Relaxed structures from a DFT study of these cases:
- bis(ethylcyclopentadienyl)ruthenium adsorbed on a full inhibitor layer of trimethoxy(propyl)silane (bound by Si(nPr)(OMe)3 + H* → SiC5H13O2* + CH4O; 2.5 per nm²) on amorphous HfO2 with 6.7 OH per nm²
- the reaction O-H* + Ru(EtCp)2 → O-Ru(EtCp)* + EtCpH (Ru(EtCp)2 = bis(ethylcyclopentadienyl)ruthenium) at a full inhibitor layer of trimethoxy(propyl)silane (bound by Si(nPr)(OMe)3 + H* → SiC5H13O2* + CH4O; 2.5 per nm²) on amorphous HfO2 with 6.7 OH per nm²
- the reaction [C5H13O2Si]* + Ru(EtCp)2 → EtCp* + [C5H13O2Si]Ru(EtCp)* (Ru(EtCp)2 = bis(ethylcyclopentadienyl)ruthenium) at a full inhibitor layer of trimethoxy(propyl)silane (bound by Si(nPr)(OMe)3 + H* → SiC5H13O2* + CH4O; 2.5 per nm²) on amorphous HfO2 with 6.7 OH per nm²
- bis(ethylcyclopentadienyl)ruthenium adsorbed on a full inhibitor layer of trimethoxy(propyl)silane (bound by Si(nPr)(OMe)3 + H* → SiC5H13O2* + CH4O; 2.5 per nm²), less one molecule per cell, on amorphous HfO2 with 6.7 OH per nm²
- the reaction O-H* + Ru(EtCp)2 → O-Ru(EtCp)* + EtCpH (Ru(EtCp)2 = bis(ethylcyclopentadienyl)ruthenium) at a full inhibitor layer of trimethoxy(propyl)silane (bound by Si(nPr)(OMe)3 + H* → SiC5H13O2* + CH4O; 2.5 per nm²), less one molecule per cell, on amorphous HfO2 with 6.7 OH per nm²
- the reaction O-[C5H13O2Si]* + Ru(EtCp)2 → O-Ru(EtCp)* + [C5H13O2Si]EtCp* (Ru(EtCp)2 = bis(ethylcyclopentadienyl)ruthenium) at a full inhibitor layer of trimethoxy(propyl)silane (bound by Si(nPr)(OMe)3 + H* → SiC5H13O2* + CH4O; 2.5 per nm²), less one molecule per cell, on amorphous HfO2 with 6.7 OH per nm²

They can include metastable forms and reference structures, such as a clean host or a free molecule. Learned potentials proposed many of the starting structures, and made any amorphous part.

A slab (C24H56Hf28O67RuSi2), relaxed in r2SCAN+rVV10 with the first 49 atoms held:
178
Lattice="11.0452 0 0 -0.3012 10.8186 0 0 0 32.5" pbc="T T F"
H 3.936 6.808 6
O 4.147 7.473 6.655
H 0.503 1.544 7.021
H 2.618 3.776 7.005
O 1.034 0.885 7.479
O 1.971 3.436 7.627
H 6.892 8.544 7.691
O 1.544 9.102 7.869
O 9.528 8.735 8.066
Hf 3.057 7.979 8.209
H 4.377 10.627 8.22
O 2.018 6.307 8.3
O 4.565 9.685 8.312
O 6.901 8.257 8.61
Hf -0.088 9.996 8.559
O 10.165 4.413 8.75
Hf 2.333 1.742 8.914
O 4.261 1.958 8.916
Hf 1.026 4.792 8.981
H 6.879 6.044 8.958
O 9.872 0.572 9.287
O 6.962 5.309 9.578
O 7.571 2.533 9.751
Hf 8.725 8.243 9.782
O 1.72 0.124 9.932
Hf 5.617 9.168 10.042
O 1.548 3.061 10.13
Hf 8.717 4.309 10.109
O 3.958 7.954 10.117
Hf 5.618 2.347 10.356
O 9.403 6.454 10.389
O 10.53 9.066 10.431
O 5.564 0.263 10.567
Hf 8.797 1.012 10.78
O 7.66 9.826 10.836
O 0.983 5.385 10.872
O 5.046 4.194 10.951
O 6.887 7.56 10.973
O 9.74 2.813 11.216
Hf 6.206 5.764 11.69
O 1.466 8.172 11.661
Hf 0.733 10.249 11.7
Hf -0.152 6.857 11.828
Hf 0.517 3.438 11.92
O 7.726 4.499 11.956
O 4.279 2.079 12.061
O 6.846 1.814 12.203
Hf 3.387 7.977 12.179
O 5.192 9.052 12.168
O 9.96 0.164 12.265
O 0.985 1.476 12.34
O 4.176 6.117 12.329
Hf 5.158 0.306 12.645
O 10.289 5.031 12.587
O 2.806 10.176 12.556
Hf 4.014 4.002 12.749
Hf 7.384 8.688 12.749
O 9.414 8.105 12.77
O 2.085 3.852 13.163
O 6.788 6.866 13.486
O 6.681 10.454 13.491
Hf 7.471 3.133 13.624
O 5.757 4.24 13.597
O 0.46 9.912 13.725
O 0.395 6.86 13.894
Hf 10.793 1.072 13.991
O 8.86 1.735 14.247
O -0.068 3.155 14.237
O 3.023 8.113 14.24
O 4.41 0.249 14.537
Hf 10.206 5.145 14.568
Hf 10.161 8.605 14.723
Hf 2.266 10.092 14.727
O 8.284 4.667 14.826
H 5.765 4.955 14.822
O 7.97 8.787 14.829
O 3.192 5.178 14.984
Hf 7.92 0.138 15.129
O 1.571 1.223 15.088
O 6.573 1.877 15.15
Hf 1.875 3.32 15.174
Hf 1.92 6.796 15.349
O 3.889 2.838 15.366
O 9.644 10.534 15.403
Hf 7.39 6.758 15.454
O 9.452 6.861 15.563
O 5.831 5.398 15.749
O 0.731 5.058 15.828
O 0.976 8.586 15.847
Hf 4.971 1.304 16.186
O 6.256 7.991 16.639
Hf 4.205 4.704 16.75
O 3.053 10.525 16.68
O 6.261 10.632 16.658
H 6.153 9.635 16.772
H 7.933 3.346 17.212
O 2.968 6.475 17.163
H 5.645 7.543 17.236
O 2.362 3.65 17.267
H 0.116 10.576 17.446
O 5.124 2.952 17.528
H 9.865 5.419 17.514
H 1.702 4.27 17.6
O 7.857 5.947 17.691
H 3.249 7.215 17.727
C 9.217 5.987 18.178
H 9.566 7.021 18.209
H 5.689 3.076 18.306
C 8.043 3.061 18.263
O 5.254 5.571 18.344
Si 3.011 10.321 18.269
H 7.797 2.002 18.373
H 0.225 9.194 18.492
C 0.175 10.289 18.498
O 4.587 0.512 18.614
H 9.077 3.212 18.579
O 3.403 8.773 18.694
H 9.06 10.348 18.736
H 0.418 3.261 18.91
Si 6.758 5.405 18.854
C 1.758 0.055 19.111
H 1.732 1.151 19.053
O 7.162 3.813 19.109
H 1.31 5.819 19.074
H 10.185 1.018 19.215
H 9.276 5.553 19.175
C 9.959 10.746 19.219
H 6.102 10.61 19.276
H 7.537 8.208 19.425
C 5.563 0.388 19.64
C 0.293 3.93 19.75
H 3.685 2.638 19.772
C 0.776 5.274 19.841
H 5.911 1.386 19.916
H 3.397 7.166 19.963
H 5.882 8.1 19.959
C 3.043 8.199 19.951
H 1.957 8.203 20.085
H 1.505 10.635 20.181
C 6.91 7.866 20.257
H 9.951 10.419 20.264
C 7.06 6.349 20.429
H 4.838 10.736 20.532
H 4.381 5.041 20.71
C 3.527 2.987 20.783
H 8.061 6.119 20.812
H 3.509 8.737 20.781
C 10.671 3.613 20.973
C 0.402 5.776 21.127
H 10.199 2.67 21.204
H 6.369 5.985 21.198
C 3.893 4.272 21.289
Ru 1.73 4.055 21.352
H 7.188 9.715 21.382
H 0.594 6.77 21.504
C 7.28 8.635 21.52
H 2.474 1.275 21.776
C 2.877 2.273 21.837
C 10.739 4.753 21.837
H 8.314 8.425 21.806
H 4.479 6.96 22.231
H 6.642 8.345 22.359
H 2.751 7.066 22.567
C 3.475 4.362 22.658
C 2.845 3.121 22.986
C 3.726 6.863 23.015
H 9.112 5.348 23.058
C 10.11 4.907 23.185
H 9.321 2.902 23.459
C 3.744 5.47 23.627
H 10.692 5.634 23.759
H 3.93 7.626 23.768
H 2.438 2.867 23.954
C 9.985 3.605 23.965
H -0.084 3.128 24.068
H 4.723 5.293 24.09
H 3.01 5.41 24.436
H 9.578 3.785 24.961

A slab (C24H56Hf28O67RuSi2), relaxed in r2SCAN+rVV10 with the first 49 atoms held:
178
Lattice="11.0452 0 0 -0.3012 10.8186 0 0 0 32.5" pbc="T T F"
H 3.936 6.808 6
O 4.147 7.473 6.655
H 0.503 1.544 7.021
H 2.618 3.776 7.005
O 1.034 0.885 7.479
O 1.971 3.436 7.627
H 6.892 8.544 7.691
O 1.544 9.102 7.869
O 9.528 8.735 8.066
Hf 3.057 7.979 8.209
H 4.377 10.627 8.22
O 2.018 6.307 8.3
O 4.565 9.685 8.312
O 6.901 8.257 8.61
Hf -0.088 9.996 8.559
O 10.165 4.413 8.75
Hf 2.333 1.742 8.914
O 4.261 1.958 8.916
Hf 1.026 4.792 8.981
H 6.879 6.044 8.958
O 9.872 0.572 9.287
O 6.962 5.309 9.578
O 7.571 2.533 9.751
Hf 8.725 8.243 9.782
O 1.72 0.124 9.932
Hf 5.617 9.168 10.042
O 1.548 3.061 10.13
Hf 8.717 4.309 10.109
O 3.958 7.954 10.117
Hf 5.618 2.347 10.356
O 9.403 6.454 10.389
O 10.53 9.066 10.431
O 5.564 0.263 10.567
Hf 8.797 1.012 10.78
O 7.66 9.826 10.836
O 0.983 5.385 10.872
O 5.046 4.194 10.951
O 6.887 7.56 10.973
O 9.74 2.813 11.216
Hf 6.206 5.764 11.69
O 1.466 8.172 11.661
Hf 0.733 10.249 11.7
Hf -0.152 6.857 11.828
Hf 0.517 3.438 11.92
O 7.726 4.499 11.956
O 4.279 2.079 12.061
O 6.846 1.814 12.203
Hf 3.387 7.977 12.179
O 5.192 9.052 12.168
O 9.963 0.165 12.263
O 0.984 1.478 12.344
O 4.172 6.116 12.327
Hf 5.163 0.307 12.648
O 10.296 5.03 12.591
O 2.809 10.178 12.557
Hf 4.003 4.004 12.73
O 9.414 8.099 12.772
Hf 7.385 8.684 12.75
O 2.082 3.838 13.177
O 6.787 6.863 13.481
O 6.683 10.45 13.493
Hf 7.465 3.131 13.631
O 5.737 4.218 13.594
O 0.459 9.913 13.724
O 0.392 6.861 13.898
Hf 10.796 1.074 13.996
O 8.86 1.734 14.244
O 3.022 8.114 14.24
O -0.073 3.159 14.259
O 4.411 0.275 14.538
Hf 10.209 5.147 14.572
Hf 10.161 8.598 14.728
Hf 2.27 10.102 14.717
O 8.272 4.689 14.799
H 5.713 4.994 14.788
O 7.972 8.775 14.83
O 3.178 5.168 15.001
Hf 7.924 0.133 15.13
O 1.57 1.227 15.096
O 6.579 1.865 15.15
Hf 1.87 3.337 15.199
O 3.873 2.835 15.442
Hf 1.918 6.807 15.36
O 9.645 10.53 15.4
Hf 7.403 6.733 15.45
O 9.465 6.855 15.596
O 5.778 5.452 15.702
O 0.734 5.067 15.836
O 0.969 8.589 15.848
Hf 4.982 1.315 16.204
O 6.35 7.937 16.725
O 3.059 10.488 16.659
O 6.274 10.621 16.67
Hf 4.217 4.714 16.757
H 6.183 9.633 16.813
H 9.075 4.056 17.237
O 2.961 6.497 17.169
O 2.361 3.682 17.315
H 5.682 7.482 17.253
H 0.119 10.321 17.397
O 5.263 3.011 17.498
H 9.873 5.632 17.531
H 1.722 4.324 17.649
O 7.81 5.649 17.633
C 9.063 4.972 17.836
H 3.239 7.197 17.777
H 5.85 3.103 18.266
O 5.225 5.679 18.321
Si 2.952 10.41 18.252
O 4.549 0.609 18.533
C 0.121 10.376 18.487
H 1.671 1.331 18.587
H 10.122 1.256 18.594
H 9 10.51 18.56
O 3.302 8.906 18.82
H 0.144 9.335 18.833
C 10.176 0.222 18.949
H 9.196 4.702 18.883
Si 6.701 5.506 18.895
C 1.687 0.294 18.951
H 6.492 0.303 19.119
H 7.67 8.418 19.086
H 0.484 3.307 19.238
O 6.883 3.956 19.465
C 5.525 0.551 19.563
H 6.029 8.404 19.664
H 0.272 5.916 19.895
H 2.35 7.458 19.938
H 10.096 0.24 20.04
H 1.719 0.368 20.046
H 3.876 3.063 19.959
C 7.059 8.169 19.958
H 5.581 1.522 20.061
C 2.877 8.404 20.083
C 0.265 3.701 20.22
H 3.911 5.708 20.32
C 7.179 6.673 20.261
H 4.968 10.604 20.3
H 8.217 6.448 20.548
H 7.788 2.503 20.585
C 0.16 5.084 20.576
H 2.206 9.1 20.592
C 7.469 3.542 20.69
H 3.751 8.223 20.716
C 3.759 3.565 20.911
H 8.35 4.137 20.944
H 7.412 10.094 20.93
C 3.754 4.981 21.103
H 6.572 6.418 21.141
C 7.474 9.025 21.15
H -0.013 7.899 21.249
C 0.051 2.926 21.402
H 8.506 8.809 21.439
H 3.351 0.921 21.532
H 0.076 1.849 21.464
H 6.74 3.614 21.504
Ru 1.81 4.169 21.664
C -0.122 5.173 21.98
H 6.841 8.821 22.019
C 3.528 2.933 22.178
H 1.351 7.525 22.306
C 0.268 7.662 22.278
H 5.708 1.256 22.417
C 3.542 1.464 22.462
C 10.864 3.832 22.482
C 3.522 5.237 22.491
H 9.526 6.566 22.748
C 10.612 6.405 22.772
H 0.01 8.524 22.897
H 3.467 6.208 22.961
C 4.87 1.008 23.071
H 2.724 1.212 23.145
C 3.383 3.976 23.152
H 4.578 10.747 23.238
H 10.673 3.561 23.51
H 10.868 6.222 23.819
H 5.045 1.5 24.029
H 3.195 3.827 24.206

A slab (C10H38Hf28O67Si2), relaxed in r2SCAN+rVV10 with the first 49 atoms held:
145
Lattice="11.0452 0 0 -0.3012 10.8186 0 0 0 30" pbc="T T F"
H 3.936 6.808 6
O 4.147 7.473 6.655
H 0.503 1.544 7.021
H 2.618 3.776 7.005
O 1.034 0.885 7.479
O 1.971 3.436 7.627
H 6.892 8.544 7.691
O 1.544 9.102 7.87
O 9.528 8.735 8.066
Hf 3.057 7.979 8.209
H 4.377 10.627 8.22
O 2.018 6.307 8.3
O 4.565 9.685 8.312
O 6.901 8.257 8.61
Hf -0.088 9.996 8.559
O 10.165 4.413 8.75
Hf 2.333 1.742 8.914
O 4.261 1.958 8.916
Hf 1.026 4.792 8.981
H 6.879 6.044 8.958
O 9.872 0.572 9.287
O 6.962 5.309 9.578
O 7.571 2.533 9.751
Hf 8.725 8.243 9.782
O 1.72 0.124 9.932
Hf 5.617 9.168 10.042
O 1.548 3.061 10.13
Hf 8.717 4.309 10.109
O 3.958 7.954 10.117
Hf 5.618 2.347 10.356
O 9.403 6.454 10.389
O 10.53 9.066 10.431
O 5.564 0.263 10.567
Hf 8.797 1.012 10.78
O 7.66 9.826 10.836
O 0.983 5.385 10.872
O 5.046 4.194 10.951
O 6.887 7.56 10.973
O 9.74 2.813 11.216
Hf 6.206 5.764 11.69
O 1.466 8.172 11.661
Hf 0.733 10.249 11.7
Hf -0.152 6.857 11.828
Hf 0.517 3.438 11.92
O 7.726 4.499 11.956
O 4.279 2.079 12.061
O 6.846 1.814 12.203
Hf 3.387 7.977 12.179
O 5.192 9.052 12.168
O 9.962 0.164 12.264
O 0.984 1.477 12.344
O 4.173 6.115 12.33
Hf 5.162 0.308 12.649
O 10.296 5.028 12.59
O 2.811 10.178 12.558
Hf 4.003 4.006 12.729
Hf 7.384 8.687 12.749
O 9.412 8.099 12.769
O 2.083 3.833 13.179
O 6.784 6.862 13.481
O 6.681 10.452 13.495
Hf 7.463 3.128 13.634
O 5.734 4.215 13.598
O 0.46 9.912 13.722
O 0.388 6.861 13.896
Hf 10.796 1.072 13.996
O 8.86 1.732 14.243
O 3.02 8.111 14.237
O -0.072 3.157 14.261
O 4.412 0.283 14.541
Hf 10.205 5.146 14.572
Hf 10.159 8.599 14.726
Hf 2.271 10.103 14.716
O 8.27 4.685 14.808
H 5.713 4.979 14.804
O 7.972 8.778 14.827
O 3.175 5.161 15.003
Hf 7.926 0.133 15.132
O 1.572 1.222 15.098
O 6.578 1.867 15.151
Hf 1.869 3.336 15.201
Hf 7.394 6.733 15.444
Hf 1.916 6.807 15.357
O 9.647 10.529 15.399
O 3.87 2.832 15.468
O 9.457 6.855 15.59
O 5.78 5.438 15.717
O 0.728 5.066 15.835
O 0.964 8.588 15.848
Hf 4.988 1.311 16.213
O 6.304 7.942 16.679
O 3.075 10.451 16.653
O 6.287 10.634 16.681
Hf 4.207 4.709 16.767
H 6.179 9.65 16.823
O 2.959 6.501 17.158
H 5.612 7.493 17.18
O 2.348 3.685 17.321
H 9.129 4.154 17.385
O 5.279 3.016 17.509
H 0.082 10.244 17.48
H 1.687 4.311 17.64
H 9.867 5.773 17.563
O 7.809 5.726 17.676
H 3.208 7.194 17.786
C 9.085 5.108 17.92
Si 2.915 10.411 18.241
H 10.236 1.461 18.258
H 5.88 3.133 18.259
O 5.195 5.683 18.333
O 4.522 0.604 18.506
H 1.7 1.379 18.5
C 0.068 10.49 18.543
H 9.266 0.016 18.561
C 10.191 0.532 18.834
O 3.224 8.902 18.818
C 1.683 0.366 18.927
Si 6.671 5.589 18.912
H 9.232 4.915 18.985
H 7.685 8.466 18.963
H -0.015 9.532 19.071
H 6.014 8.54 19.435
O 6.896 4.056 19.523
H 6.159 1.131 19.606
C 5.08 1.029 19.737
C 7.015 8.302 19.812
H 10.129 0.8 19.894
H 1.748 0.506 20.015
H 4.66 1.994 20.032
H 2.521 7.414 20.042
C 2.913 8.429 20.122
C 7.076 6.83 20.237
H 4.897 0.289 20.521
H 8.082 6.614 20.625
H 2.164 9.057 20.614
H 7.359 10.291 20.626
H 7.719 2.616 20.713
H 3.82 8.407 20.733
C 7.469 3.678 20.758
H 8.387 4.233 20.971
C 7.379 9.248 20.95
H 6.395 6.657 21.082
H 8.384 9.038 21.325
H 6.768 3.841 21.584
H 6.686 9.141 21.791

A slab (C10H38Hf28O67Si2), relaxed in r2SCAN+rVV10 with the first 49 atoms held:
145
Lattice="11.0452 0 0 -0.3012 10.8186 0 0 0 30" pbc="T T F"
H 3.936 6.808 6
O 4.147 7.473 6.655
H 0.503 1.544 7.021
H 2.618 3.776 7.005
O 1.034 0.885 7.479
O 1.971 3.436 7.627
H 6.892 8.544 7.691
O 1.544 9.102 7.87
O 9.528 8.735 8.066
Hf 3.057 7.979 8.209
H 4.377 10.627 8.22
O 2.018 6.307 8.3
O 4.565 9.685 8.312
O 6.901 8.257 8.61
Hf -0.088 9.996 8.559
O 10.165 4.413 8.75
Hf 2.333 1.742 8.914
O 4.261 1.958 8.916
Hf 1.026 4.792 8.981
H 6.879 6.044 8.958
O 9.872 0.572 9.287
O 6.962 5.309 9.578
O 7.571 2.533 9.751
Hf 8.725 8.243 9.782
O 1.72 0.124 9.932
Hf 5.617 9.168 10.042
O 1.548 3.061 10.13
Hf 8.717 4.309 10.109
O 3.958 7.954 10.117
Hf 5.618 2.347 10.356
O 9.403 6.454 10.389
O 10.53 9.066 10.431
O 5.564 0.263 10.567
Hf 8.797 1.012 10.78
O 7.66 9.826 10.836
O 0.983 5.385 10.872
O 5.046 4.194 10.951
O 6.887 7.56 10.973
O 9.74 2.813 11.216
Hf 6.206 5.764 11.69
O 1.466 8.172 11.661
Hf 0.733 10.249 11.7
Hf -0.152 6.857 11.828
Hf 0.517 3.438 11.92
O 7.726 4.499 11.956
O 4.279 2.079 12.061
O 6.846 1.814 12.203
Hf 3.387 7.977 12.179
O 5.192 9.052 12.168
O 9.99 0.186 12.245
O 1.024 1.511 12.379
O 4.17 6.133 12.396
O 2.795 10.18 12.536
Hf 5.192 0.317 12.631
O 10.292 5.042 12.609
O 9.39 8.129 12.744
Hf 7.373 8.69 12.747
Hf 4.043 3.913 12.807
O 2.08 4.105 13.226
O 6.807 6.865 13.46
O 6.68 10.464 13.497
Hf 7.456 3.194 13.626
O 5.788 4.342 13.601
O 0.438 9.916 13.732
O 0.36 6.919 13.9
Hf 10.739 1.061 13.988
O 8.824 1.737 14.244
O -0.073 3.14 14.218
O 2.952 8.144 14.246
O 4.366 0.334 14.478
Hf 10.254 5.166 14.585
Hf 10.097 8.608 14.706
Hf 2.275 10.131 14.673
O 3.848 2.974 14.818
O 8.317 4.671 14.819
O 7.967 8.803 14.835
Hf 7.857 0.176 15.148
O 1.527 1.2 15.114
O 6.529 1.934 15.108
Hf 1.87 3.212 15.115
H 5.726 4.861 15.197
Hf 7.313 6.77 15.421
O 9.596 10.557 15.406
Hf 1.836 6.975 15.456
O 9.439 6.855 15.551
O 0.948 5.054 15.707
O 0.876 8.616 15.937
O 5.848 5.41 16.013
Hf 4.858 1.476 16.096
O 5.878 8.072 16.132
H 5.026 7.626 16.253
O 3.302 6.38 16.624
H 5.832 9.744 16.554
O 3.034 10.492 16.593
O 6.058 10.722 16.58
O 2.737 3.326 17.057
H 9.373 3.291 17.128
H 6.361 3.382 17.241
O 5.43 3.109 17.304
H 8.713 8.636 17.408
Hf 4.276 4.899 17.51
H 1.07 1.247 17.649
H 9.735 4.982 17.564
O 7.85 6.798 17.737
H 2.22 3.393 17.873
C 9.265 4.053 17.905
H 9.642 0.919 18.032
H -0.184 9.767 17.971
O 7.875 4.235 18.154
C 8.16 8.119 18.193
H 4.54 8.572 18.197
Si 2.68 10.717 18.151
O 4.225 1.011 18.336
H 7.242 8.674 18.401
C 1.326 0.64 18.526
H 9.782 3.712 18.808
O 5.686 5.603 18.781
Si 7.275 5.63 18.799
C -0.123 10.479 18.798
C 9.893 0.388 18.955
H 8.794 8.073 19.079
O 2.89 9.454 19.143
O 3.147 4.715 19.17
C 4.049 8.623 19.172
H 8.768 10.526 19.182
H 1.433 1.337 19.369
H 3.741 7.616 19.453
C 4.637 1.57 19.587
H 5.715 1.72 19.557
H 4.142 2.528 19.748
H 0.099 9.896 19.697
H 9.939 1.128 19.759
H 4.76 9.001 19.913
H 3.428 5.091 20.005
H 4.385 0.873 20.391
C 7.955 5.925 20.502
H 9.022 6.174 20.457
H 7.295 7.95 20.899
H 7.909 4.951 21.008
H 6.128 6.722 21.32
C 7.197 6.956 21.347
C 7.682 7.004 22.79
H 8.744 7.253 22.839
H 7.548 6.034 23.273
H 7.136 7.747 23.373

A slab (C24H56Hf28O67RuSi2), relaxed in r2SCAN+rVV10 with the first 49 atoms held:
178
Lattice="11.0452 0 0 -0.3012 10.8186 0 0 0 32.5" pbc="T T F"
H 3.936 6.808 6
O 4.147 7.473 6.655
H 0.503 1.544 7.021
H 2.618 3.776 7.005
O 1.034 0.885 7.479
O 1.971 3.436 7.627
H 6.892 8.544 7.691
O 1.544 9.102 7.869
O 9.528 8.735 8.066
Hf 3.057 7.979 8.209
H 4.377 10.627 8.22
O 2.018 6.307 8.3
O 4.565 9.685 8.312
O 6.901 8.257 8.61
Hf -0.088 9.996 8.559
O 10.165 4.413 8.75
Hf 2.333 1.742 8.914
O 4.261 1.958 8.916
Hf 1.026 4.792 8.981
H 6.879 6.044 8.958
O 9.872 0.572 9.287
O 6.962 5.309 9.578
O 7.571 2.533 9.751
Hf 8.725 8.243 9.782
O 1.72 0.124 9.932
Hf 5.617 9.168 10.042
O 1.548 3.061 10.13
Hf 8.717 4.309 10.109
O 3.958 7.954 10.117
Hf 5.618 2.347 10.356
O 9.403 6.454 10.389
O 10.53 9.066 10.431
O 5.564 0.263 10.567
Hf 8.797 1.012 10.78
O 7.66 9.826 10.836
O 0.983 5.385 10.872
O 5.046 4.194 10.951
O 6.887 7.56 10.973
O 9.74 2.813 11.216
Hf 6.206 5.764 11.69
O 1.466 8.172 11.661
Hf 0.733 10.249 11.7
Hf -0.152 6.857 11.828
Hf 0.517 3.438 11.92
O 7.726 4.499 11.956
O 4.279 2.079 12.061
O 6.846 1.814 12.203
Hf 3.387 7.977 12.179
O 5.192 9.052 12.168
O 9.985 0.181 12.25
O 1.02 1.507 12.377
O 4.161 6.134 12.388
O 2.797 10.177 12.549
Hf 5.176 0.317 12.636
O 10.293 5.04 12.607
O 9.394 8.124 12.743
Hf 7.372 8.696 12.746
Hf 4.037 3.921 12.794
O 2.072 4.104 13.22
O 6.792 6.878 13.459
O 6.666 10.467 13.501
Hf 7.441 3.203 13.622
O 5.782 4.358 13.582
O 0.444 9.909 13.738
O 0.375 6.909 13.904
Hf 10.733 1.056 13.988
O -0.074 3.132 14.223
O 8.816 1.746 14.255
O 2.968 8.134 14.264
O 4.362 0.333 14.498
Hf 10.264 5.166 14.58
Hf 10.101 8.601 14.702
Hf 2.282 10.125 14.693
O 3.851 2.973 14.764
O 8.315 4.688 14.794
O 7.969 8.806 14.824
Hf 7.841 0.189 15.146
O 1.534 1.187 15.105
O 6.508 1.964 15.107
Hf 1.872 3.199 15.104
H 5.694 4.877 15.229
Hf 7.312 6.762 15.412
O 9.585 10.556 15.401
O 9.449 6.851 15.535
Hf 1.862 6.963 15.48
O 0.967 5.034 15.71
O 5.83 5.447 16.021
O 0.879 8.595 15.956
Hf 4.814 1.555 16.086
O 5.952 8.085 16.225
H 5.105 7.654 16.409
H 5.851 9.787 16.581
O 3.038 10.471 16.631
O 6.059 10.767 16.593
H 9.032 3.135 16.684
O 3.242 6.377 16.76
O 2.825 3.198 17.008
H 0.343 0.046 17.233
O 5.434 3.131 17.331
H 6.369 3.4 17.288
H 9.727 4.65 17.315
H 8.48 8.643 17.291
C 9.151 3.755 17.576
Hf 4.269 4.905 17.655
O 7.991 6.685 17.703
H 2.397 3.147 17.875
H 0.649 1.576 18.015
O 7.863 4.094 18.065
C 8.493 7.954 18.135
C 0.422 0.52 18.212
Si 2.932 10.52 18.232
H 9.305 0.804 18.332
H 9.71 3.196 18.329
O 4.225 1.041 18.369
H 1.193 5.051 18.37
H 9.522 7.85 18.49
Si 7.404 5.525 18.75
O 5.82 5.597 18.794
H 10.758 5.918 18.811
H 5.607 9.8 18.758
C 10.129 0.407 18.932
H 2.025 7.509 18.947
H 5.222 8.068 18.871
H 7.861 8.376 18.917
C 1.251 10.686 19.005
O 3.601 9.321 19.11
H 9.604 10.178 19.149
O 3.237 4.595 19.248
C 0.717 5.622 19.165
C 4.99 9.057 19.27
H 0.956 9.657 19.251
H 5.768 1.743 19.534
C 4.694 1.567 19.61
C 1.538 6.809 19.61
H 4.182 2.51 19.818
H 10.136 0.94 19.887
H 1.683 0.364 19.979
H 0.972 2.833 20.147
H 10.341 3.318 20.133
H 5.222 9.081 20.34
H 4.499 0.845 20.409
H 9.194 5.243 20.398
C 8.179 5.648 20.441
C 0.678 4.895 20.496
C 0.245 3.475 20.661
H 5.34 4.271 20.817
H 9.076 7.558 20.898
H 7.607 4.912 21.025
Ru 2.739 5.552 21.005
H 5.354 6.919 21.018
C 1.238 7.083 20.965
H 7.332 7.589 20.986
C 8.208 6.974 21.218
C 4.779 4.833 21.546
C 0.695 5.878 21.526
H 1.424 8.006 21.496
C 4.763 6.252 21.618
H 2.96 2.356 22.126
C 0.07 3.032 22.107
H 10.926 1.959 22.168
C 3.868 4.268 22.484
H 4.648 2.302 22.563
H 10.272 3.546 22.574
H 0.397 5.743 22.555
C 3.794 6.596 22.605
H 0.964 3.252 22.693
C 8.267 6.758 22.725
C 3.704 2.806 22.791
H 3.532 7.596 22.916
H 9.122 6.132 22.992
C 3.24 5.383 23.129
H 7.363 6.251 23.073
H 8.356 7.701 23.268
H 2.497 5.321 23.911
C 3.321 2.536 24.242
H 3.267 1.464 24.436
H 2.346 2.963 24.484
H 4.053 2.971 24.926
